Relaxed point defects in Ba6Mg19In4 (P1)

Each is one defect in a periodic cell, named by the atoms that it adds and removes. Nearby atoms may have rearranged, and its site needn't be the most stable one. Unless it was free, the lattice is the bulk crystal's, which may come from another functional.

One interstitial H atom (Ba6HIn4Mg19), relaxed in r2SCAN with the lattice free:
30
Lattice="10.5495 -0.0022 -0.0068 5.2281 9.1825 -0.0133 5.1862 3.0461 8.697" pbc="T T T"
Ba 8.311 3.714 -0.002
Ba 15.774 9.164 0.014
Ba 2.124 3.664 0.056
In 3.67 0.321 0.347
In 6.834 0.333 0.296
Mg 10.492 6.833 0.278
Mg 5.21 5.539 0.653
H 10.52 2.444 1.806
Mg 5.236 2.451 1.81
Mg 7.848 7.034 1.81
Mg 13.121 7.04 1.803
Mg 10.502 8.544 2.982
Mg 6.72 4.612 3.332
In 14.195 4.586 3.339
Mg 15.728 7.278 3.34
Ba 10.48 4.924 3.595
Ba 7.386 10.374 3.593
Ba 13.579 10.413 3.562
Mg 5.226 2.39 5.115
Mg 7.856 7.051 5.104
Mg 13.053 7.074 5.057
Mg 15.721 5.489 5.872
In 7.824 3.979 6.102
Mg 13.091 3.976 6.157
Mg 10.436 8.567 6.168
Mg 15.705 8.574 6.155
Mg 10.443 2.482 6.466
Mg 10.409 5.553 7.215
Mg 13.018 10.107 7.216
Mg 18.376 10.051 7.234
